Relaxed structures: Pm-3m HfIr3(100) on Im-3m W(100)

5 cells of HfIr3(100) on 8 of W(100), with [02-1] along [01-1]; the film is strained by +1.8% and +1.8% in the plane and −1.3% along its normal. The learned potential PET-MAD placed the film on the substrate, for up to three pairs of terminations. DFT then relaxed up to 6 Å on each side of the interface, with the rest of the substrate held and the rest of the film rigid, and the same atoms of each slab alone.

The interface (15 Hf, 45 Ir and 64 W atoms), relaxed in r2SCAN+rVV10:
124
Lattice="6.3177 6.3177 0 -6.3177 6.3177 0 0 0 35.84" pbc="T T F"
W -1.573 1.579 6.604
W -4.732 4.738 6.604
W -1.573 4.738 6.604
W 1.586 4.738 6.604
W -4.732 7.897 6.604
W -1.573 7.897 6.604
W 1.586 7.897 6.604
W -1.573 11.055 6.604
W -3.156 3.159 7.999
W 0.002 3.159 7.999
W -6.315 6.318 7.999
W -3.156 6.318 7.999
W 0.002 6.318 7.999
W 3.161 6.318 7.999
W -3.156 9.477 7.999
W 0.002 9.477 7.999
W -1.579 1.579 9.649
W 1.58 1.579 9.649
W -4.738 4.738 9.649
W -1.579 4.738 9.649
W 1.58 4.738 9.649
W 4.739 4.738 9.649
W -1.579 7.897 9.649
W 1.58 7.897 9.649
W 0 0 11.193
W -3.159 3.159 11.193
W 0 3.159 11.193
W 3.159 3.159 11.193
W -3.159 6.318 11.193
W 0 6.318 11.193
W 3.159 6.318 11.193
W 0 9.476 11.193
W -1.579 1.58 12.797
W 1.581 1.58 12.778
W -4.738 4.738 12.781
W -1.58 4.737 12.778
W 1.579 4.738 12.785
W 4.738 4.739 12.777
W -1.58 7.897 12.797
W 1.578 7.898 12.777
W 0.011 0.023 14.353
W -0.014 3.165 14.357
W -3.137 6.306 14.354
W 0.005 6.331 14.354
W 3.172 6.312 14.353
W -3.166 9.463 14.356
W -0.024 9.488 14.355
W 3.147 9.454 14.356
W -1.575 4.728 15.902
W 1.58 4.739 15.941
W 4.736 4.752 15.897
W -4.727 7.9 15.903
W 1.566 7.894 15.896
W 1.58 11.054 15.931
W -1.58 1.581 16.029
W -1.58 7.898 16.029
W 2.998 3.06 17.544
W -0.102 3.322 17.544
W -3.015 6.093 17.545
W 3.259 6.161 17.535
W 0.159 6.422 17.535
W -6.099 6.457 17.54
W 2.919 9.318 17.561
W -0.155 9.712 17.557
Ir -1.562 1.585 19.135
Ir -1.566 7.902 19.136
Ir 1.073 2.825 19.641
Ir -2.749 4.193 19.584
Ir 3.528 4.224 19.636
Ir -0.327 5.274 19.644
Ir -4.161 6.721 19.596
Ir 2.122 6.68 19.639
Ir 1.036 9.106 19.596
Ir -0.363 11.632 19.608
Ir 0.295 0.953 21.467
Hf -0.932 3.408 21.54
Hf -4.716 4.749 21.484
Ir 1.599 4.751 21.478
Ir -2.202 6.052 21.464
Hf 4.121 6.093 21.539
Hf 0.255 7.278 21.539
Hf -3.378 8.543 21.54
Ir 2.9 8.55 21.467
Ir -0.923 9.765 21.47
Ir -1.561 1.592 23.449
Ir 0.978 2.852 23.424
Ir -2.82 4.129 23.424
Ir 3.497 4.132 23.425
Ir -0.303 5.37 23.422
Ir -4.098 6.651 23.422
Ir 2.215 6.652 23.424
Ir -1.562 7.91 23.449
Ir 0.977 9.168 23.423
Ir -0.303 11.69 23.422
Hf -0.932 3.489 25.33
Hf -4.723 4.752 25.33
Hf 4.122 6.016 25.33
Hf 0.331 7.279 25.33
Hf -3.459 8.543 25.33
Ir 0.335 0.961 25.376
Ir 1.599 4.751 25.376
Ir -2.192 6.015 25.376
Ir 2.862 8.542 25.376
Ir -0.928 9.805 25.376
Ir -1.557 1.588 27.326
Ir 0.969 2.855 27.328
Ir -2.822 4.118 27.328
Ir 3.497 4.115 27.326
Ir -0.294 5.379 27.326
Ir -4.084 6.642 27.326
Ir 2.232 6.645 27.328
Ir -1.558 7.909 27.328
Ir 0.97 9.169 27.326
Ir -0.295 11.699 27.328
Ir 0.34 0.954 29.203
Hf -0.931 3.487 29.201
Ir 1.604 4.745 29.203
Hf -4.721 4.751 29.201
Ir -2.187 6.008 29.203
Hf 4.123 6.014 29.201
Hf 0.333 7.278 29.201
Hf -3.458 8.541 29.201
Ir 2.867 8.536 29.203
Ir -0.923 9.799 29.203

The strained slab of Pm-3m HfIr3(100) alone (15 Hf and 45 Ir atoms), relaxed in r2SCAN+rVV10:
60
Lattice="6.3177 6.3177 0 -6.3177 6.3177 0 0 0 23.04" pbc="T T F"
Ir -1.564 1.593 6.751
Ir 0.963 2.859 6.751
Ir -2.828 4.122 6.751
Ir 3.49 4.12 6.751
Ir -0.3 5.384 6.751
Ir -4.091 6.647 6.751
Ir 2.226 6.65 6.751
Ir -1.564 7.913 6.751
Ir 0.963 9.174 6.751
Ir -0.301 11.704 6.751
Ir 0.331 0.962 8.556
Hf -0.933 3.49 8.588
Hf -4.723 4.753 8.588
Ir 1.595 4.753 8.556
Ir -2.196 6.017 8.556
Hf 4.121 6.017 8.588
Hf 0.331 7.28 8.588
Hf -3.46 8.544 8.588
Ir 2.858 8.544 8.556
Ir -0.932 9.807 8.556
Ir -1.564 1.595 10.535
Ir 0.962 2.859 10.535
Ir -2.828 4.122 10.535
Ir 3.49 4.122 10.535
Ir -0.301 5.385 10.535
Ir -4.091 6.649 10.535
Ir 2.226 6.649 10.535
Ir -1.565 7.913 10.535
Ir 0.963 9.176 10.535
Ir -0.301 11.703 10.535
Hf -0.936 3.491 12.421
Hf -4.726 4.754 12.421
Hf 4.119 6.018 12.421
Hf 0.328 7.282 12.421
Hf -3.463 8.545 12.421
Ir 0.332 0.963 12.467
Ir 1.596 4.753 12.467
Ir -2.195 6.017 12.467
Ir 2.859 8.544 12.467
Ir -0.931 9.808 12.467
Ir -1.56 1.59 14.417
Ir 0.966 2.857 14.419
Ir -2.825 4.12 14.419
Ir 3.494 4.117 14.417
Ir -0.297 5.381 14.417
Ir -4.088 6.644 14.417
Ir 2.229 6.647 14.419
Ir -1.562 7.911 14.419
Ir 0.967 9.172 14.417
Ir -0.298 11.702 14.419
Ir 0.337 0.957 16.294
Hf -0.934 3.489 16.292
Ir 1.6 4.747 16.294
Hf -4.725 4.753 16.292
Ir -2.19 6.011 16.294
Hf 4.12 6.016 16.292
Hf 0.329 7.28 16.292
Hf -3.461 8.543 16.292
Ir 2.864 8.538 16.294
Ir -0.927 9.801 16.294

The interface (15 Hf, 45 Ir and 64 W atoms), relaxed in r2SCAN+rVV10:
124
Lattice="6.3177 6.3177 0 -6.3177 6.3177 0 0 0 35.84" pbc="T T F"
W -1.573 1.579 6.561
W -4.732 4.738 6.561
W -1.573 4.738 6.561
W 1.586 4.738 6.561
W -4.732 7.897 6.561
W -1.573 7.897 6.561
W 1.586 7.897 6.561
W -1.573 11.055 6.561
W -3.156 3.159 7.956
W 0.002 3.159 7.956
W -6.315 6.318 7.956
W -3.156 6.318 7.956
W 0.002 6.318 7.956
W 3.161 6.318 7.956
W -3.156 9.477 7.956
W 0.002 9.477 7.956
W -1.579 1.579 9.607
W 1.58 1.579 9.607
W -4.738 4.738 9.607
W -1.579 4.738 9.607
W 1.58 4.738 9.607
W 4.739 4.738 9.607
W -1.579 7.897 9.607
W 1.58 7.897 9.607
W 0 0 11.15
W -3.159 3.159 11.15
W 0 3.159 11.15
W 3.159 3.159 11.15
W -3.159 6.318 11.15
W 0 6.318 11.15
W 3.159 6.318 11.15
W 0 9.476 11.15
W -1.579 1.578 12.749
W 1.582 1.592 12.745
W -4.739 4.739 12.749
W -1.592 4.74 12.743
W 1.58 4.739 12.749
W 1.578 7.885 12.749
W -1.579 7.898 12.753
W -1.567 11.054 12.75
W 0.028 0.031 14.314
W -0.031 3.187 14.307
W -3.168 6.339 14.3
W -0.019 6.311 14.302
W 3.189 6.291 14.311
W 3.131 9.445 14.305
W -3.136 9.488 14.3
W 0.009 9.456 14.304
W 1.58 1.667 15.88
W -4.736 4.741 15.905
W -1.666 4.733 15.874
W 1.578 4.737 15.903
W 1.587 7.809 15.897
W 4.739 7.893 15.926
W -1.49 11.059 15.902
W -1.582 7.9 15.955
W 2.967 9.205 17.446
W 0.239 0.316 17.479
W 3.141 3.259 17.463
W -0.307 3.375 17.456
W 3.439 6.107 17.462
W -0.015 6.215 17.459
W -3.246 6.3 17.463
W 0.107 9.465 17.46
Ir 4.692 7.923 19.462
Hf -1.622 7.913 19.597
Ir 3.374 4.145 19.747
Ir -0.311 5.377 19.746
Ir -4.176 6.604 19.73
Hf 2.107 6.788 19.748
Hf 0.963 2.746 19.777
Hf -2.772 4.188 19.771
Ir 0.912 9.236 19.762
Hf -0.498 11.647 19.754
Ir 0.217 0.95 21.606
Ir -0.977 3.446 21.608
Ir 1.535 4.768 21.586
Ir -2.237 6.046 21.598
Ir 4.043 6.078 21.604
Ir 0.249 7.308 21.595
Ir -3.498 8.524 21.596
Ir 2.849 8.566 21.605
Ir -1.021 9.793 21.594
Ir 1.529 11.088 21.586
Hf 0.908 2.858 23.556
Hf -2.883 4.137 23.557
Ir 3.415 4.132 23.559
Ir -0.351 5.39 23.559
Ir -4.157 6.645 23.56
Hf 2.158 6.665 23.559
Hf -1.625 7.92 23.576
Ir 4.691 7.921 23.589
Ir 0.903 9.196 23.558
Hf -0.372 11.704 23.558
Ir 0.269 0.971 25.48
Ir -0.995 3.497 25.48
Ir 1.533 4.762 25.48
Ir -2.258 6.025 25.48
Ir 4.059 6.025 25.48
Ir 0.268 7.288 25.48
Ir -3.522 8.552 25.48
Ir 2.796 8.552 25.48
Ir -0.994 9.816 25.48
Ir 1.532 11.079 25.48
Hf 0.902 2.87 27.404
Hf -2.889 4.133 27.404
Hf 2.165 6.66 27.404
Hf -1.625 7.924 27.404
Hf -0.362 11.714 27.404
Ir 3.426 4.131 27.452
Ir -0.364 5.394 27.452
Ir -4.155 6.657 27.452
Ir 4.69 7.921 27.452
Ir 0.899 9.185 27.452
Ir 0.269 0.975 29.247
Ir -0.992 3.494 29.248
Ir 1.533 4.766 29.247
Ir -2.258 6.029 29.247
Ir 4.062 6.021 29.248
Ir 0.272 7.284 29.248
Ir -3.519 8.548 29.248
Ir 2.796 8.556 29.247
Ir -0.994 9.82 29.247
Ir 1.535 11.075 29.248

The strained slab of Pm-3m HfIr3(100) alone (15 Hf and 45 Ir atoms), relaxed in r2SCAN+rVV10:
60
Lattice="6.3177 6.3177 0 -6.3177 6.3177 0 0 0 23.04" pbc="T T F"
Hf 0.903 2.868 6.804
Hf -2.887 4.132 6.804
Ir 3.432 4.131 6.815
Ir -0.358 5.394 6.815
Ir -4.149 6.658 6.815
Hf 2.167 6.659 6.804
Hf -1.624 7.923 6.804
Ir 4.696 7.921 6.815
Ir 0.905 9.185 6.815
Hf -0.36 11.713 6.804
Ir 0.273 0.972 8.647
Ir -0.991 3.5 8.647
Ir 1.536 4.763 8.647
Ir -2.254 6.027 8.647
Ir 4.063 6.027 8.647
Ir 0.272 7.29 8.647
Ir -3.518 8.554 8.647
Ir 2.8 8.554 8.647
Ir -0.991 9.817 8.647
Ir 1.536 11.081 8.647
Hf 0.904 2.868 10.617
Hf -2.886 4.132 10.617
Ir 3.432 4.131 10.612
Ir -0.359 5.395 10.612
Ir -4.149 6.658 10.612
Hf 2.168 6.659 10.617
Hf -1.623 7.922 10.617
Ir 4.695 7.922 10.612
Ir 0.905 9.185 10.612
Hf -0.359 11.713 10.617
Ir 0.273 0.973 12.525
Ir -0.991 3.499 12.526
Ir 1.537 4.763 12.525
Ir -2.254 6.027 12.525
Ir 4.063 6.026 12.526
Ir 0.272 7.29 12.526
Ir -3.518 8.553 12.526
Ir 2.8 8.554 12.525
Ir -0.99 9.818 12.525
Ir 1.536 11.081 12.526
Hf 0.906 2.872 14.45
Hf -2.885 4.135 14.45
Hf 2.169 6.662 14.45
Hf -1.621 7.926 14.45
Hf -0.358 11.716 14.45
Ir 3.43 4.132 14.497
Ir -0.36 5.396 14.497
Ir -4.151 6.659 14.497
Ir 4.694 7.923 14.497
Ir 0.903 9.186 14.497
Ir 0.273 0.977 16.293
Ir -0.988 3.495 16.293
Ir 1.537 4.767 16.293
Ir -2.254 6.031 16.293
Ir 4.067 6.023 16.293
Ir 0.276 7.286 16.293
Ir -3.515 8.55 16.293
Ir 2.801 8.558 16.293
Ir -0.99 9.822 16.293
Ir 1.539 11.077 16.293
